Relaxed structures: C2/c CaGa4O7(20-1) on P63/mmc BN(0001)

1 cell of CaGa4O7(20-1) on 12 of BN(0001), with [010] along [1-100]; the film is strained by +0.7% and −4.9% in the plane and +2.1% along its normal. The learned potential PET-MAD placed the film on the substrate, for up to three pairs of terminations. DFT then relaxed up to 6 Å on each side of the interface, with the rest of the substrate held and the rest of the film rigid, and the same atoms of each slab alone.

The interface (72 B, 8 Ca, 32 Ga, 72 N and 56 O atoms), relaxed in r2SCAN+rVV10:
240
Lattice="0 8.6682 0 -7.5069 -4.3341 0 0 0 53.76" pbc="T T F"
B -7.49 -2.889 7.218
N -7.49 -1.444 7.217
N -4.988 -1.444 7.217
B -6.239 -0.722 7.218
B -3.737 -0.722 7.218
N -6.239 0.723 7.217
N -3.737 0.723 7.217
N -1.235 0.723 7.217
B -7.49 1.445 7.218
B -4.988 1.445 7.218
B -2.486 1.445 7.218
N -7.49 2.89 7.217
N -4.988 2.89 7.217
N -2.486 2.89 7.217
B -6.239 3.612 7.218
B -3.737 3.612 7.218
B -1.234 3.612 7.218
N -6.239 5.057 7.217
N -3.737 5.057 7.217
N -1.235 5.057 7.217
B -4.988 5.779 7.218
B -2.486 5.779 7.218
N -2.486 7.224 7.217
B -1.234 7.946 7.218
B -5.014 -1.454 10.54
N -6.266 -0.732 10.54
N -3.763 -0.732 10.54
B -6.265 0.713 10.54
B -3.763 0.713 10.54
B -1.261 0.713 10.54
N -5.014 1.436 10.54
N -2.512 1.436 10.54
N -0.01 1.436 10.54
B -5.014 2.88 10.54
B -2.512 2.88 10.54
B -0.01 2.88 10.54
N -6.266 3.603 10.54
N -3.763 3.603 10.54
N -1.261 3.603 10.54
B -6.265 5.047 10.54
B -3.763 5.047 10.54
B -1.261 5.047 10.54
N -5.014 5.77 10.54
N -2.512 5.77 10.54
N -0.01 5.77 10.54
B -2.512 7.214 10.54
B -0.01 7.214 10.54
N -1.261 7.937 10.54
N -6.256 -3.612 13.909
B -5.005 -2.889 13.909
N -5.005 -1.445 13.909
N -2.502 -1.445 13.909
B -6.256 -0.722 13.909
B -3.753 -0.722 13.909
B -1.251 -0.722 13.909
N -6.256 0.722 13.909
N -3.753 0.722 13.909
N -1.251 0.722 13.909
B -5.005 1.445 13.909
B -2.502 1.445 13.909
B 0 1.445 13.909
N -5.005 2.889 13.909
N -2.502 2.889 13.909
N 0 2.889 13.909
B -6.256 3.612 13.909
B -3.753 3.612 13.909
B -1.251 3.612 13.909
N -3.753 5.056 13.909
N -1.251 5.056 13.909
B -2.502 5.779 13.909
B 0 5.779 13.909
N 0 7.223 13.909
B -6.256 -3.612 17.145
N -5.005 -2.889 17.145
B -5.005 -1.445 17.145
B -2.502 -1.445 17.145
N -6.256 -0.722 17.145
N -3.753 -0.722 17.145
N -1.251 -0.722 17.145
B -6.256 0.722 17.145
B -3.753 0.722 17.145
B -1.251 0.722 17.145
N -5.005 1.445 17.145
N -2.502 1.445 17.145
N 0 1.445 17.145
B -5.005 2.889 17.145
B -2.502 2.889 17.145
B 0 2.889 17.145
N -6.256 3.612 17.145
N -3.753 3.612 17.145
N -1.251 3.612 17.145
B -3.753 5.056 17.145
B -1.251 5.056 17.145
N -2.502 5.779 17.145
N 0 5.779 17.145
B 0 7.223 17.145
N -6.258 -3.568 20.462
B -5.006 -2.845 20.465
N -5.009 -1.4 20.466
N -2.506 -1.4 20.467
B -6.26 -0.678 20.47
B -3.757 -0.679 20.466
B -1.255 -0.678 20.467
N -6.258 0.766 20.47
N -3.758 0.766 20.466
N -1.253 0.767 20.47
B -5.008 1.49 20.465
B -2.506 1.488 20.47
B -0.002 1.488 20.47
N -5.008 2.935 20.463
N -2.505 2.932 20.475
N -0.005 2.933 20.478
B -6.26 3.655 20.463
B -3.756 3.657 20.468
B -1.255 3.658 20.473
N -3.756 5.101 20.465
N -1.253 5.1 20.469
B -2.504 5.823 20.474
B -0.003 5.822 20.475
N -0.005 7.267 20.466
B -6.256 -3.541 23.727
N -5.011 -2.817 23.722
B -5.015 -1.376 23.748
B -2.516 -1.385 23.747
N -3.767 -0.649 23.73
B -3.765 0.791 23.736
N -5.009 1.519 23.748
B -7.503 2.954 23.736
B -5.006 2.967 23.731
N -6.255 3.688 23.698
N -1.258 -0.655 23.796
N -6.267 -0.648 23.833
B -6.274 0.809 23.769
B -1.257 0.783 23.789
N -7.502 1.526 23.774
N -2.51 1.508 23.777
N -0.006 1.512 23.782
N -3.751 3.683 23.764
B -3.747 5.138 23.751
N -2.519 5.858 23.775
B -7.499 -1.391 23.896
B -2.526 2.944 23.865
N -1.262 3.64 24.174
B -1.257 5.215 24.269
O -1.256 5.362 25.82
Ga -1.339 3.559 26.274
O -7.297 -1.291 27.044
O -2.896 3.162 27
Ga -1.117 6.625 27.107
Ca -5.606 0.246 27.472
O -6.793 2.091 27.494
O -0.872 -0.221 27.766
O -2.728 6.582 28.025
O -3.688 0.79 28.46
Ga -3.016 2.475 28.646
Ga -6.733 3.56 28.6
Ga -7.179 -2.078 28.71
Ga -2.413 -0.423 28.804
O -6.032 5.183 28.852
O -5.987 -0.847 29.439
O -1.338 2.35 29.587
O -4.079 3.367 29.832
Ca -3.954 5.667 29.798
O -6.798 2.647 30.241
O -2.031 -0.741 30.537
O -1.828 5.118 30.573
Ga -5.139 2.55 31.088
Ga -1.481 3.448 31.123
Ga -0.898 6.584 31.091
Ga -5.689 -0.603 31.221
O -4.763 0.887 31.648
O -4.567 -1.931 31.836
O -7.357 -0.805 32.051
Ca -2.592 0.373 32.352
O -2.574 2.655 32.356
O -5.291 3.595 32.631
O -0.528 6.737 32.856
O -0.437 0.835 33.06
Ga -6.936 3.739 33.513
Ga -4.247 -2.061 33.631
Ga -0.026 2.495 33.594
Ga -3.649 3.517 33.55
O -3.236 5.178 34.08
O -3.148 -0.724 34.287
O -5.892 -1.918 34.514
O -1.101 3.356 34.789
Ca -1.083 5.638 34.792
O -3.801 2.435 35.062
O -6.565 3.586 35.299
O -6.438 0.827 35.489
Ga -5.441 2.266 35.946
Ga -6.022 -0.829 36.023
Ga -2.172 2.507 35.994
Ga -2.754 -0.587 36.07
O -1.754 0.851 36.525
O -1.63 6.761 36.717
O -4.393 -0.754 36.956
Ca -7.11 -3.961 37.225
O -7.092 -1.679 37.229
O -2.303 3.595 37.504
O -5.047 2.403 37.729
O -4.956 5.169 37.933
Ga -0.661 3.517 38.423
Ga -3.948 3.739 38.385
Ga -4.545 -1.839 38.466
Ga -1.259 6.607 38.504
O -0.248 5.178 38.953
O -0.16 7.944 39.16
O -2.903 6.75 39.386
O -5.62 -0.978 39.661
Ca -5.602 1.304 39.664
O -0.813 2.435 39.934
O -3.602 3.623 40.17
O -3.452 0.834 40.284
Ga -2.486 2.289 40.751
Ga -6.706 -1.847 40.853
Ga -3.013 -0.792 40.863
Ga -7.243 3.718 40.936
O -6.242 -3.494 41.385
O -6.232 2.337 41.585
O -1.389 -0.75 41.769
O -3.835 -1.579 42.326
Ca -4.126 4.686 42.256
O -6.811 -0.785 42.378
O -2.105 2.433 42.504
O -1.985 5.174 43.004
Ga -0.965 3.704 43.216
Ga -1.829 6.937 43.299
Ga -5.192 -0.896 43.399
Ga -5.862 2.273 43.393
O -4.992 0.766 43.973
O -4.6 3.411 43.955
O -0.026 6.802 44.231
Ca -3.061 1.817 44.46
O -5.375 -2.141 44.691
O -2.219 -0.481 44.65
O -0.906 2.96 44.917
Ga -6.959 -2.301 45.401
Ga -0.566 8.082 45.364
O -7.363 -3.728 46.426

The strained slab of C2/c CaGa4O7(20-1) alone (8 Ca, 32 Ga and 56 O atoms), relaxed in r2SCAN+rVV10:
96
Lattice="0 8.6682 0 -7.5069 -4.3341 0 0 0 33.6" pbc="T T F"
O -7.074 -2.047 7.174
O -2.749 3.834 7.381
Ca -5.583 0.043 7.535
O -0.337 4.907 7.451
O -5.514 2.366 7.552
Ga -1.062 3.205 7.561
Ga -1.848 5.784 7.772
O -0.945 7.54 7.877
O -3.396 0.842 8.012
Ga -3.842 2.61 8.248
O -3.36 6.64 8.202
Ga -6.769 3.154 8.57
Ga -2.437 -0.443 8.783
Ga -6.878 -2.421 8.98
O -1.114 2.451 9.417
O -6.148 4.685 9.367
O -5.737 -1.071 9.52
O -3.879 3.177 10.006
Ca -4.12 5.527 10.066
O -6.758 2.173 10.205
O -1.862 5.132 10.419
O -1.938 -0.69 10.515
Ga -1.618 3.391 10.962
Ga -5.152 2.467 11.13
Ga -0.895 6.544 11.084
Ga -5.754 -0.606 11.289
O -4.768 0.824 11.757
O -4.621 -1.945 11.888
O -7.457 -0.829 11.999
Ca -2.595 0.367 12.352
O -2.577 2.649 12.356
O -5.294 3.589 12.631
O -0.532 6.731 12.856
O -0.44 0.829 13.06
Ga -3.652 3.512 13.55
Ga -6.939 3.733 13.512
Ga -4.251 -2.067 13.631
Ga -0.029 2.489 13.594
O -3.24 5.172 14.08
O -3.151 -0.73 14.287
O -5.895 -1.924 14.514
O -1.105 3.35 14.788
Ca -1.087 5.632 14.791
O -3.804 2.429 15.061
O -6.569 3.58 15.298
O -6.442 0.821 15.489
Ga -5.444 2.26 15.945
Ga -6.026 -0.835 16.023
Ga -2.175 2.501 15.993
Ga -2.758 -0.592 16.07
O -1.757 0.845 16.525
O -1.633 6.755 16.717
O -4.397 -0.76 16.956
Ca -7.114 -3.967 17.224
O -7.096 -1.685 17.229
O -2.306 3.589 17.503
O -5.05 2.397 17.728
O -4.959 5.163 17.932
Ga -0.664 3.511 18.422
Ga -3.951 3.733 18.385
Ga -4.548 -1.845 18.466
Ga -1.263 6.602 18.503
O -0.252 5.172 18.952
O -0.163 7.938 19.159
O -2.907 6.744 19.386
O -5.623 -0.984 19.661
Ca -5.606 1.298 19.664
O -0.816 2.429 19.934
O -3.606 3.617 20.17
O -3.456 0.828 20.283
Ga -2.49 2.283 20.751
Ga -6.71 -1.853 20.853
Ga -3.016 -0.798 20.862
Ga -7.247 3.712 20.936
O -6.245 -3.5 21.385
O -6.236 2.331 21.585
O -1.393 -0.755 21.768
O -3.839 -1.585 22.326
Ca -4.13 4.68 22.255
O -6.814 -0.791 22.378
O -2.108 2.427 22.503
O -1.988 5.168 23.003
Ga -0.969 3.698 23.216
Ga -1.832 6.931 23.299
Ga -5.196 -0.902 23.398
Ga -5.865 2.268 23.392
O -4.995 0.761 23.973
O -4.603 3.405 23.955
O -0.03 6.796 24.23
Ca -3.064 1.811 24.46
O -5.379 -2.147 24.691
O -2.223 -0.486 24.65
O -0.91 2.954 24.917
Ga -6.963 -2.307 25.401
Ga -0.57 8.076 25.364
O -7.366 -3.734 26.426
